Relaxed structures from a DFT study of the Σ59 (7-13)[11-2] symmetric tilt grain boundary in fcc Ag

They can include metastable forms and reference structures, such as a clean host or a free molecule. Learned potentials proposed many of the starting structures, and made any amorphous part.

One form of the boundary (Ag94), relaxed in r2SCAN:
94
Lattice="5.0276 0 0 1.6759 12.8727 0 0 0 25.825" pbc="T T T"
Ag 4.022 11.944 0.176
Ag 3.203 5.567 0.264
Ag 2.399 8.286 0.71
Ag 1.534 1.788 0.806
Ag 1.528 10.954 1.238
Ag 0.685 4.592 1.361
Ag 4.011 0.743 1.798
Ag 4.934 7.324 1.766
Ag 4.099 10.057 2.282
Ag 3.193 3.649 2.451
Ag 2.362 6.361 2.935
Ag 3.092 12.577 2.959
Ag 0.657 2.54 3.352
Ag 1.644 9.143 3.455
Ag 4.841 5.477 4.072
Ag 5.614 11.653 4.146
Ag 3.089 1.507 4.283
Ag 4.17 8.188 4.286
Ag 2.173 4.393 5.186
Ag 0.714 0.531 5.603
Ag 1.797 7.235 5.605
Ag 3.188 10.596 5.566
Ag 4.601 3.277 5.743
Ag 4.4 8.121 6.909
Ag 3.309 1.191 6.963
Ag 5.734 11.365 6.977
Ag 5.285 5.417 7.204
Ag 1.906 8.999 7.817
Ag 0.978 2.376 7.864
Ag 2.731 6.224 8.245
Ag 3.226 12.325 8.159
Ag 3.518 3.492 8.675
Ag 4.359 9.899 8.994
Ag 4.29 0.583 9.428
Ag 5.243 7.183 9.442
Ag 1.02 4.429 9.835
Ag 1.79 10.796 10.023
Ag 1.834 1.629 10.392
Ag 2.693 8.11 10.519
Ag 3.516 5.383 10.925
Ag 4.291 11.81 11.042
Ag 4.341 2.664 11.419
Ag 5.18 9.078 11.641
Ag 0.988 6.345 12.059
Ag 1.814 12.808 12.068
Ag 1.816 3.625 12.499
Ag 2.661 10.058 12.702
Ag 2.681 0.928 13.089
Ag 3.5 7.305 13.176
Ag 4.304 4.587 13.623
Ag 5.169 11.084 13.719
Ag 5.175 1.919 14.151
Ag 6.019 8.281 14.274
Ag 1.769 5.548 14.679
Ag 2.693 12.13 14.71
Ag 2.604 2.816 15.194
Ag 3.511 9.223 15.363
Ag 4.342 6.512 15.847
Ag 3.612 0.295 15.872
Ag 6.046 10.333 16.264
Ag 5.06 3.73 16.367
Ag 1.862 7.396 16.985
Ag 1.089 1.22 17.058
Ag 2.534 4.684 17.198
Ag 3.615 11.366 17.195
Ag 4.531 8.48 18.099
Ag 3.516 2.277 18.479
Ag 4.906 5.638 18.517
Ag 5.99 12.342 18.515
Ag 2.103 9.596 18.656
Ag 2.304 4.751 19.822
Ag 0.97 1.508 19.89
Ag 3.395 11.681 19.876
Ag 1.418 7.456 20.117
Ag 4.797 3.873 20.73
Ag 5.726 10.497 20.777
Ag 3.477 0.548 21.071
Ag 3.972 6.649 21.158
Ag 3.185 9.381 21.588
Ag 2.345 2.973 21.906
Ag 2.413 12.29 22.34
Ag 1.461 5.689 22.354
Ag 5.684 8.444 22.748
Ag 4.913 2.077 22.936
Ag 4.87 11.244 23.305
Ag 4.01 4.763 23.432
Ag 3.187 7.489 23.838
Ag 2.413 1.063 23.954
Ag 2.363 10.208 24.332
Ag 1.523 3.795 24.554
Ag 4.89 0.065 24.981
Ag 5.716 6.528 24.971
Ag 4.888 9.247 25.412
Ag 4.042 2.815 25.614

One form of the boundary (Ag94), relaxed in r2SCAN:
94
Lattice="5.0276 0 0 1.6759 12.8727 0 0 0 25.8391" pbc="T T T"
Ag 3.822 12.048 0.252
Ag 2.891 5.608 0.364
Ag 2.113 8.327 0.843
Ag 1.251 1.934 0.863
Ag 6.337 11.051 1.323
Ag 5.409 4.641 1.48
Ag 3.774 0.931 1.874
Ag 4.634 7.33 1.919
Ag 3.849 10.098 2.371
Ag 2.899 3.668 2.552
Ag 2.935 12.801 2.892
Ag 2.097 6.349 3.078
Ag 1.38 9.109 3.505
Ag 5.368 2.659 3.561
Ag 5.499 11.861 3.964
Ag 4.546 5.424 4.374
Ag 2.83 1.572 4.536
Ag 3.944 8.202 4.475
Ag 3.049 10.878 5.045
Ag 1.969 4.292 5.262
Ag 0.449 0.64 5.633
Ag 1.713 7.135 5.768
Ag 5.529 10.091 6.079
Ag 4.278 3.093 6.215
Ag 4.742 12.822 6.964
Ag 4.393 7.813 7.129
Ag 5.435 5.205 7.419
Ag 2.312 11.618 7.632
Ag 1.563 2.361 7.655
Ag 2.005 8.816 8.062
Ag 2.876 5.977 8.445
Ag 4.576 10.152 8.803
Ag 3.868 3.306 8.952
Ag 4.572 0.6 9.377
Ag 5.456 7.035 9.601
Ag 1.294 4.244 10.002
Ag 2.077 10.738 10.181
Ag 2.06 1.527 10.413
Ag 2.988 8.033 10.587
Ag 3.793 5.283 11.107
Ag 4.584 11.758 11.099
Ag 4.578 2.538 11.586
Ag 5.447 9.007 11.657
Ag 2.061 12.733 12.14
Ag 1.293 6.285 12.19
Ag 2.069 3.544 12.651
Ag 2.948 9.957 12.763
Ag 2.882 0.825 13.172
Ag 3.813 7.264 13.284
Ag 4.59 4.546 13.763
Ag 5.452 10.939 13.782
Ag 0.367 1.821 14.242
Ag 1.295 8.232 14.4
Ag 2.07 5.543 14.839
Ag 2.93 11.941 14.794
Ag 2.855 2.775 15.29
Ag 3.805 9.205 15.471
Ag 3.769 0.072 15.812
Ag 4.607 6.524 15.998
Ag 5.324 3.764 16.425
Ag 1.336 10.213 16.481
Ag 1.205 1.012 16.883
Ag 2.158 7.449 17.293
Ag 2.759 4.671 17.394
Ag 3.874 11.3 17.455
Ag 3.654 1.995 17.964
Ag 4.734 8.58 18.182
Ag 6.255 12.232 18.553
Ag 4.99 5.738 18.688
Ag 1.175 2.782 18.998
Ag 2.426 9.78 19.134
Ag 1.961 0.051 19.884
Ag 2.311 5.059 20.049
Ag 1.269 7.667 20.338
Ag 4.391 1.255 20.552
Ag 5.141 10.511 20.575
Ag 4.699 4.057 20.981
Ag 3.827 6.896 21.365
Ag 2.127 2.721 21.723
Ag 2.836 9.567 21.871
Ag 2.131 12.273 22.297
Ag 1.248 5.838 22.52
Ag 5.41 8.629 22.922
Ag 4.627 2.135 23.101
Ag 4.643 11.346 23.332
Ag 3.716 4.84 23.506
Ag 2.119 1.115 24.018
Ag 2.911 7.589 24.027
Ag 2.125 10.335 24.506
Ag 1.257 3.866 24.576
Ag 4.642 0.14 25.059
Ag 5.41 6.588 25.109
Ag 4.634 9.329 25.571
Ag 3.756 2.916 25.682

One form of the boundary (Ag48), relaxed in r2SCAN:
{"group": "P2_1/m", "cell": {"a": 5.028, "b": 26.523, "c": 6.491, "beta": 97.42}, "sites": [["Ag", "2e", 0.037, 0.25, 0.1978], ["Ag", "2e", 0.2697, 0.25, 0.6452], ["Ag", "4f", 0.0121, 0.6737, 0.1135], ["Ag", "4f", 0.069, 0.5913, 0.4055], ["Ag", "4f", 0.1177, 0.5091, 0.7124], ["Ag", "4f", 0.1739, 0.0723, 0.018], ["Ag", "4f", 0.2134, 0.1532, 0.3332], ["Ag", "4f", 0.2619, 0.6965, 0.5177], ["Ag", "4f", 0.2961, 0.6084, 0.825], ["Ag", "4f", 0.3547, 0.53, 0.1351], ["Ag", "4f", 0.4044, 0.0504, 0.4401], ["Ag", "4f", 0.4601, 0.131, 0.7372], ["Ag", "4f", 0.4874, 0.701, 0.9489]]}

One form of the boundary (Ag48), relaxed in r2SCAN:
{"group": "P2_1", "cell": {"a": 5.028, "b": 26.374, "c": 6.491, "beta": 97.42}, "sites": [["Ag", "2a", 0.0097, 0.5509, 0.7884], ["Ag", "2a", 0.0421, 0.9693, 0.5157], ["Ag", "2a", 0.066, 0.6288, 0.0978], ["Ag", "2a", 0.0774, 0.2879, 0.3127], ["Ag", "2a", 0.0934, 0.8884, 0.8227], ["Ag", "2a", 0.1363, 0.2225, 0.0109], ["Ag", "2a", 0.142, 0.8085, 0.1269], ["Ag", "2a", 0.1454, 0.3693, 0.6039], ["Ag", "2a", 0.1468, 0.7197, 0.4052], ["Ag", "2a", 0.1786, 0.1556, 0.3395], ["Ag", "2a", 0.1953, 0.449, 0.9086], ["Ag", "2a", 0.2277, 0.0699, 0.631], ["Ag", "2a", 0.2492, 0.53, 0.2141], ["Ag", "2a", 0.2782, 0.9902, 0.9403], ["Ag", "2a", 0.2938, 0.6134, 0.5236], ["Ag", "2a", 0.3324, 0.9085, 0.2438], ["Ag", "2a", 0.3401, 0.6986, 0.8239], ["Ag", "2a", 0.3595, 0.2708, 0.7062], ["Ag", "2a", 0.3803, 0.8275, 0.5565], ["Ag", "2a", 0.3811, 0.3449, 0.0309], ["Ag", "2a", 0.4203, 0.1676, 0.7511], ["Ag", "2a", 0.4335, 0.4287, 0.3298], ["Ag", "2a", 0.4619, 0.0922, 0.0646], ["Ag", "2a", 0.4821, 0.51, 0.637]]}

One form of the boundary (Ag46), relaxed in r2SCAN:
{"group": "P2_1", "cell": {"a": 5.028, "b": 25.241, "c": 6.491, "beta": 97.42}, "sites": [["Ag", "2a", 0.0153, 0.2314, 0.7977], ["Ag", "2a", 0.0267, 0.3845, 0.3912], ["Ag", "2a", 0.0408, 0.7991, 0.8992], ["Ag", "2a", 0.0568, 0.1618, 0.1268], ["Ag", "2a", 0.0773, 0.4672, 0.697], ["Ag", "2a", 0.1074, 0.0723, 0.4185], ["Ag", "2a", 0.1298, 0.5523, 0.0009], ["Ag", "2a", 0.1591, 0.9892, 0.7281], ["Ag", "2a", 0.1869, 0.6336, 0.3105], ["Ag", "2a", 0.2121, 0.9042, 0.0342], ["Ag", "2a", 0.2398, 0.2818, 0.4943], ["Ag", "2a", 0.2615, 0.3587, 0.8193], ["Ag", "2a", 0.2616, 0.8212, 0.3391], ["Ag", "2a", 0.2678, 0.7284, 0.6176], ["Ag", "2a", 0.2997, 0.1741, 0.5382], ["Ag", "2a", 0.3153, 0.4463, 0.1185], ["Ag", "2a", 0.341, 0.0958, 0.8523], ["Ag", "2a", 0.3692, 0.5307, 0.4263], ["Ag", "2a", 0.3977, 0.0102, 0.1506], ["Ag", "2a", 0.4145, 0.6177, 0.7367], ["Ag", "2a", 0.4507, 0.9252, 0.4557], ["Ag", "2a", 0.4612, 0.7072, 0.0367], ["Ag", "2a", 0.4987, 0.8404, 0.7691]]}

One form of the boundary (Ag96), relaxed in r2SCAN:
96
Lattice="5.0276 0 0 1.6759 12.8727 0 0 0 26.3892" pbc="T T T"
Ag 3.84 12.06 0.214
Ag 2.996 5.593 0.366
Ag 2.211 8.288 0.713
Ag 1.332 1.899 0.879
Ag 6.369 11.087 1.249
Ag 5.535 4.645 1.512
Ag 3.823 0.851 1.885
Ag 4.646 7.31 1.956
Ag 3.875 10.14 2.272
Ag 3.053 3.7 2.566
Ag 2.942 12.694 3.001
Ag 2.173 6.377 3.122
Ag 1.372 9.098 3.184
Ag 0.496 2.557 3.5
Ag 5.457 11.742 4.139
Ag 2.987 1.561 4.45
Ag 4.639 5.752 4.536
Ag 3.871 8.564 4.515
Ag 2.032 4.258 5.212
Ag 0.755 0.442 5.772
Ag 1.294 9.643 5.758
Ag 2.07 6.926 5.943
Ag 4.511 3.31 5.971
Ag 3.776 10.797 6.401
Ag 3.406 1.12 7.131
Ag 4.584 7.839 7.095
Ag 5.518 5.212 7.579
Ag 6.224 11.527 7.705
Ag 1.085 2.335 8.054
Ag 2.118 8.79 8.228
Ag 2.948 6.082 8.629
Ag 3.597 12.429 8.765
Ag 3.648 3.357 9.008
Ag 4.57 9.769 9.23
Ag 4.467 0.616 9.759
Ag 5.433 7.071 9.774
Ag 1.178 4.327 10.2
Ag 2.017 10.706 10.365
Ag 1.982 1.617 10.749
Ag 2.909 8.027 10.879
Ag 3.697 5.308 11.277
Ag 4.528 11.696 11.385
Ag 4.495 2.601 11.796
Ag 5.392 8.995 11.964
Ag 1.205 6.302 12.447
Ag 2.02 12.705 12.386
Ag 1.982 3.585 12.875
Ag 2.858 9.974 13.06
Ag 2.864 0.813 13.408
Ag 3.707 7.28 13.561
Ag 4.492 4.585 13.908
Ag 5.371 10.974 14.073
Ag 0.334 1.786 14.444
Ag 1.169 8.227 14.707
Ag 2.881 12.022 15.079
Ag 2.058 5.563 15.151
Ag 2.828 2.732 15.466
Ag 3.651 9.173 15.761
Ag 3.761 0.179 16.195
Ag 4.53 6.496 16.316
Ag 5.331 3.775 16.379
Ag 6.208 10.316 16.694
Ag 1.247 1.13 17.334
Ag 3.716 11.312 17.644
Ag 2.832 4.309 17.71
Ag 2.065 7.121 17.73
Ag 4.672 8.615 18.406
Ag 5.41 3.23 18.953
Ag 5.949 12.431 18.967
Ag 4.634 5.946 19.137
Ag 2.193 9.563 19.165
Ag 2.927 2.076 19.596
Ag 2.12 5.033 20.29
Ag 3.298 11.753 20.325
Ag 1.186 7.66 20.773
Ag 0.479 1.346 20.899
Ag 5.618 10.538 21.249
Ag 4.585 4.083 21.423
Ag 3.756 6.79 21.824
Ag 3.106 0.443 21.96
Ag 3.055 9.516 22.202
Ag 2.134 3.104 22.425
Ag 1.27 5.801 22.968
Ag 2.236 12.257 22.953
Ag 5.525 8.546 23.394
Ag 4.687 2.167 23.56
Ag 4.722 11.255 23.944
Ag 3.794 4.846 24.073
Ag 3.007 7.564 24.472
Ag 2.176 1.176 24.58
Ag 2.208 10.272 24.991
Ag 1.312 3.878 25.159
Ag 4.684 0.167 25.58
Ag 5.498 6.57 25.641
Ag 4.721 9.287 26.07
Ag 3.845 2.899 26.254

The cleaved cell (Ag94), relaxed in r2SCAN:
94
Lattice="5.0276 0 0 1.6759 12.8727 0 0 0 38.825" pbc="T T F"
Ag 3.537 1.409 6.95
Ag 4.391 7.862 6.957
Ag 5.182 5.152 7.409
Ag 6.009 11.575 7.428
Ag 1.002 2.437 7.837
Ag 1.854 8.877 7.865
Ag 2.646 6.14 8.337
Ag 3.477 12.562 8.345
Ag 3.489 3.439 8.868
Ag 4.333 9.866 8.907
Ag 4.361 0.676 9.486
Ag 5.201 7.123 9.495
Ag 1.005 4.381 9.987
Ag 1.844 10.808 10.023
Ag 1.838 1.655 10.527
Ag 2.676 8.096 10.565
Ag 3.491 5.368 11.064
Ag 4.335 11.795 11.078
Ag 4.334 2.649 11.582
Ag 5.168 9.078 11.634
Ag 0.965 6.347 12.131
Ag 1.823 12.79 12.13
Ag 1.81 3.617 12.649
Ag 2.652 10.051 12.724
Ag 2.682 0.896 13.199
Ag 3.493 7.313 13.244
Ag 4.308 4.581 13.753
Ag 5.161 11.053 13.764
Ag 5.179 1.89 14.275
Ag 6.004 8.287 14.308
Ag 1.774 5.564 14.761
Ag 2.677 12.09 14.772
Ag 2.614 2.797 15.323
Ag 3.495 9.223 15.413
Ag 4.346 6.523 15.933
Ag 3.597 0.253 15.96
Ag 6.025 10.313 16.335
Ag 5.07 3.722 16.494
Ag 1.847 7.42 17.05
Ag 1.069 1.189 17.158
Ag 2.541 4.713 17.283
Ag 3.583 11.34 17.276
Ag 4.487 8.488 18.157
Ag 3.469 2.285 18.583
Ag 4.911 5.666 18.611
Ag 5.943 12.338 18.614
Ag 2.048 9.601 18.75
Ag 2.312 4.788 19.91
Ag 0.916 1.496 20.008
Ag 3.359 11.672 19.964
Ag 1.391 7.485 20.244
Ag 4.808 3.903 20.825
Ag 5.699 10.5 20.903
Ag 3.435 0.516 21.198
Ag 3.957 6.678 21.274
Ag 3.162 9.398 21.719
Ag 2.354 2.979 21.98
Ag 1.463 5.705 22.451
Ag 2.406 12.273 22.45
Ag 5.67 8.458 22.886
Ag 4.919 2.068 23.002
Ag 4.011 4.78 23.517
Ag 4.856 11.236 23.451
Ag 3.172 7.508 23.964
Ag 2.404 1.06 24.055
Ag 2.345 10.219 24.488
Ag 1.516 3.807 24.623
Ag 4.883 0.068 25.104
Ag 5.698 6.542 25.087
Ag 4.862 9.255 25.577
Ag 4.032 2.821 25.652
Ag 3.193 5.578 26.166
Ag 4.024 11.956 26.151
Ag 1.51 1.828 26.714
Ag 2.357 8.293 26.667
Ag 1.511 10.98 27.223
Ag 0.676 4.591 27.256
Ag 4.023 0.841 27.769
Ag 4.891 7.317 27.76
Ag 3.208 3.596 28.298
Ag 4.053 10.006 28.294
Ag 2.392 6.33 28.819
Ag 3.203 12.731 28.821
Ag 0.699 2.612 29.339
Ag 1.521 9.065 29.42
Ag 4.862 5.383 29.962
Ag 5.682 11.752 29.961
Ag 3.175 1.605 30.481
Ag 4.06 8.102 30.471
Ag 3.183 10.798 30.899
Ag 2.374 4.348 30.975
Ag 0.674 0.638 31.386
Ag 1.573 7.063 31.376
Ag 4.9 3.342 31.875

The cleaved cell (Ag94), relaxed in r2SCAN:
94
Lattice="5.0276 0 0 1.6759 12.8727 0 0 0 38.825" pbc="T T F"
Ag 1.775 6.919 6.475
Ag 4.308 7.851 7.389
Ag 3.505 1.422 7.458
Ag 5.142 5.129 7.873
Ag 5.968 11.602 7.931
Ag 0.973 2.436 8.352
Ag 1.809 8.931 8.371
Ag 2.645 6.111 8.937
Ag 3.442 12.568 8.856
Ag 3.468 3.429 9.396
Ag 4.3 9.866 9.41
Ag 4.325 0.682 10.001
Ag 5.157 7.143 10.015
Ag 0.957 4.384 10.498
Ag 1.81 10.817 10.525
Ag 1.805 1.66 11.041
Ag 2.644 8.113 11.074
Ag 3.463 5.374 11.584
Ag 4.303 11.804 11.591
Ag 4.305 2.647 12.107
Ag 5.147 9.095 12.15
Ag 0.949 6.357 12.647
Ag 1.797 12.789 12.64
Ag 1.786 3.623 13.159
Ag 2.631 10.061 13.233
Ag 2.657 0.9 13.715
Ag 3.479 7.329 13.753
Ag 4.294 4.595 14.254
Ag 5.139 11.061 14.279
Ag 5.165 1.894 14.786
Ag 5.991 8.296 14.822
Ag 1.766 5.574 15.279
Ag 2.658 12.09 15.285
Ag 2.607 2.812 15.827
Ag 3.48 9.23 15.93
Ag 4.335 6.533 16.446
Ag 3.583 0.264 16.474
Ag 6.01 10.32 16.846
Ag 5.068 3.739 16.989
Ag 1.838 7.427 17.556
Ag 1.058 1.205 17.652
Ag 2.543 4.717 17.797
Ag 3.576 11.353 17.79
Ag 4.485 8.492 18.691
Ag 3.488 2.285 19.086
Ag 4.922 5.664 19.121
Ag 5.953 12.337 19.121
Ag 2.047 9.609 19.253
Ag 2.323 4.783 20.426
Ag 0.947 1.496 20.5
Ag 3.372 11.669 20.481
Ag 1.414 7.484 20.746
Ag 4.822 3.893 21.329
Ag 5.714 10.499 21.415
Ag 3.462 0.519 21.693
Ag 3.977 6.676 21.767
Ag 3.177 9.393 22.22
Ag 2.37 2.97 22.486
Ag 1.476 5.707 22.959
Ag 2.418 12.271 22.964
Ag 5.678 8.454 23.396
Ag 4.936 2.067 23.514
Ag 4.026 4.781 24.013
Ag 4.866 11.228 23.961
Ag 3.183 7.503 24.464
Ag 2.423 1.058 24.562
Ag 2.353 10.208 24.991
Ag 1.538 3.813 25.12
Ag 4.9 0.069 25.607
Ag 5.709 6.539 25.599
Ag 4.867 9.24 26.09
Ag 4.056 2.831 26.155
Ag 3.211 5.584 26.676
Ag 4.044 11.948 26.651
Ag 1.534 1.834 27.208
Ag 2.365 8.277 27.181
Ag 1.526 10.975 27.715
Ag 0.71 4.598 27.759
Ag 4.047 0.845 28.266
Ag 4.905 7.298 28.283
Ag 3.233 3.609 28.79
Ag 4.062 10.004 28.785
Ag 3.224 12.733 29.301
Ag 2.376 6.338 29.412
Ag 0.722 2.616 29.827
Ag 1.52 9.027 29.934
Ag 5.708 11.732 30.439
Ag 4.91 5.407 30.469
Ag 4.045 8.097 30.884
Ag 3.196 1.582 30.961
Ag 2.405 4.322 31.432
Ag 3.205 10.798 31.366
Ag 0.692 0.628 31.865
Ag 4.92 3.328 32.35
